Computed properties of Fr2N2Br (C2/m)

The starting structure is a guess, made by putting other elements into another crystal's structure, with its cell estimated from like compounds, by learned potentials and a fit to DFT's volumes.

How was it computed?
We optimised the atoms and lattice with plane-wave r2SCAN in VASP, keeping the symmetry. For comparison we relaxed it with PBEsol (VASP).

Computing times, on virtual CPUs of a shared Intel Xeon server
Method | k-points | One run
r2SCAN (VASP) | 9×9×4 | 2.3 min on 6 CPUs
PBEsol (VASP) | 9×9×4 | 2 min on 2 CPUs
One run is the wall time to compute the 5-atom cell from scratch, at fixed geometry with those k-points, plus any analysis of its bands, orbitals and charges, which differs between methods.

The formation energy's elemental references include the Br2 molecule. The density of states is a broadened average over interpolated bands, and can be 20% or more from the value at the Fermi level itself.

Where are the atoms?
The crystal is monoclinic (C2/m). Its primitive cell in fractional coordinates:
a, b, c = 4.926, 4.926, 9.428 Å; α, β, γ = 109.62°, 109.62°, 61.51°
N 0.4549 0.4549 0.5335
N 0.5451 0.5451 0.4665
Br 0 0 0
Fr 0.2267 0.2267 0.7364
Fr 0.7733 0.7733 0.2636

What is known of its stability?
At 0 K, PBEsol finds no imaginary vibration at the zone centre.

What does the calculation predict?
Property | r2SCAN | PBEsol
Formation energy (eV/atom) | −0.900 | −0.798
Volume per atom (Å³) | 37.01 | 35.28
Density of states at E_F (states/eV per atom) | 0.61 | 0.59
Highest phonon at Γ (cm⁻¹) | n/a | 1955

It has no band gap in r2SCAN, and the states at the Fermi level are mainly N p. The hybrid HSE06 in the program VASP has no result, as it failed a test of convergence. The machine-learned potential PET-MAD-S 1.6 has no result, as it relaxes the parent to another structure.